Relaxed structures from a DFT study of the etch step CH3Cl(g) → CH3 (on 1 O) + Cl (on 1 Ti) (CH3Cl breaking its C-Cl bond) on bare tetragonal SrTiO3(001), TiO2-ended

They can include metastable forms and reference structures, such as a clean host or a free molecule. Learned potentials proposed many of the starting structures, and made any amorphous part.

A slab (CClH3O64Sr16Ti24), relaxed in r2SCAN+rVV10 with the first 40 atoms held:
109
Lattice="11.0046 0 0 0 11.0046 0 0 0 25" pbc="T T F"
O 1.368 1.44 6.019
O 4.113 1.425 6.011
O 6.871 1.44 6.019
O 9.615 1.425 6.011
O 1.376 4.192 6.007
O 4.133 4.176 6
O 6.878 4.192 6.007
O 9.636 4.176 6
O 1.368 6.943 6.019
O 4.113 6.928 6.011
O 6.871 6.943 6.019
O 9.615 6.928 6.011
O 1.376 9.694 6.007
O 4.133 9.679 6
O 6.878 9.694 6.007
O 9.636 9.679 6
Ti 2.747 2.672 6.094
Ti 8.249 2.672 6.094
Ti 5.495 5.42 6.092
Ti 10.997 5.42 6.092
Ti 2.747 8.175 6.094
Ti 8.249 8.175 6.094
Ti 5.495 10.922 6.092
Ti 10.997 10.922 6.092
Sr -0.001 2.709 7.84
Sr 5.502 2.709 7.84
Sr 2.739 5.46 7.839
Sr 8.241 5.46 7.839
Sr -0.001 8.211 7.84
Sr 5.502 8.211 7.84
Sr 2.739 10.963 7.839
Sr 8.241 10.963 7.839
O 5.492 0.015 7.94
O 10.994 0.015 7.94
O 2.755 2.787 7.94
O 8.258 2.787 7.94
O 5.492 5.518 7.94
O 10.994 5.518 7.94
O 2.755 8.29 7.94
O 8.258 8.29 7.94
O 1.494 1.288 9.892
O 7.001 1.287 9.883
O 4.251 1.527 9.898
O 9.75 1.53 9.897
Ti 2.748 2.673 9.921
Ti 8.249 2.669 9.894
O 1.251 4.044 9.898
O 6.756 4.04 9.9
O 4.005 4.285 9.904
O 9.504 4.283 9.906
Ti 5.48 5.423 9.893
Ti 10.979 5.422 9.892
O 1.496 6.795 9.89
O 6.998 6.792 9.879
O 4.245 7.036 9.899
O 9.749 7.034 9.891
Ti 2.746 8.176 9.893
Ti 8.248 8.175 9.891
O 1.252 9.542 9.887
O 6.756 9.54 9.889
O 4.002 9.785 9.904
O 9.505 9.785 9.906
Ti 5.477 10.926 9.89
Ti 10.984 10.926 9.891
O 5.521 5.529 11.848
O 8.257 8.257 11.849
O 5.528 11.002 11.845
O 0.016 0 11.851
O 2.763 2.766 11.852
O 8.261 2.754 11.852
O 0.005 5.524 11.85
Sr 2.72 5.473 11.948
Sr 8.218 5.478 11.943
Sr 5.477 8.236 11.947
Sr 10.98 8.233 11.94
O 2.75 8.281 11.855
Sr 8.223 10.981 11.943
Sr 5.465 2.732 11.957
Sr 10.99 2.729 11.952
Sr 2.723 10.998 11.954
Ti 8.177 2.742 13.695
Ti 5.427 5.498 13.692
Ti 10.917 5.503 13.693
Ti 2.677 8.243 13.697
Ti 8.174 8.244 13.695
Ti 5.432 10.997 13.687
Ti 10.923 10.988 13.691
O 4.176 1.35 13.756
O 1.419 1.385 13.763
O 6.923 1.384 13.791
O 9.673 1.36 13.786
Ti 2.66 2.76 13.755
O 1.431 4.138 13.773
O 4.19 4.131 13.759
O 6.937 4.131 13.78
O 9.69 4.12 13.778
O 1.416 6.893 13.782
O 4.164 6.872 13.781
O 6.92 6.888 13.788
O 9.668 6.867 13.789
O 1.443 9.647 13.83
O 4.192 9.622 13.802
O 6.945 9.633 13.787
O 9.692 9.615 13.774
H 2.657 0.332 15.646
Cl 2.789 2.565 16.409
C 2.884 0.779 16.611
H 3.894 0.546 16.934
H 2.157 0.508 17.37
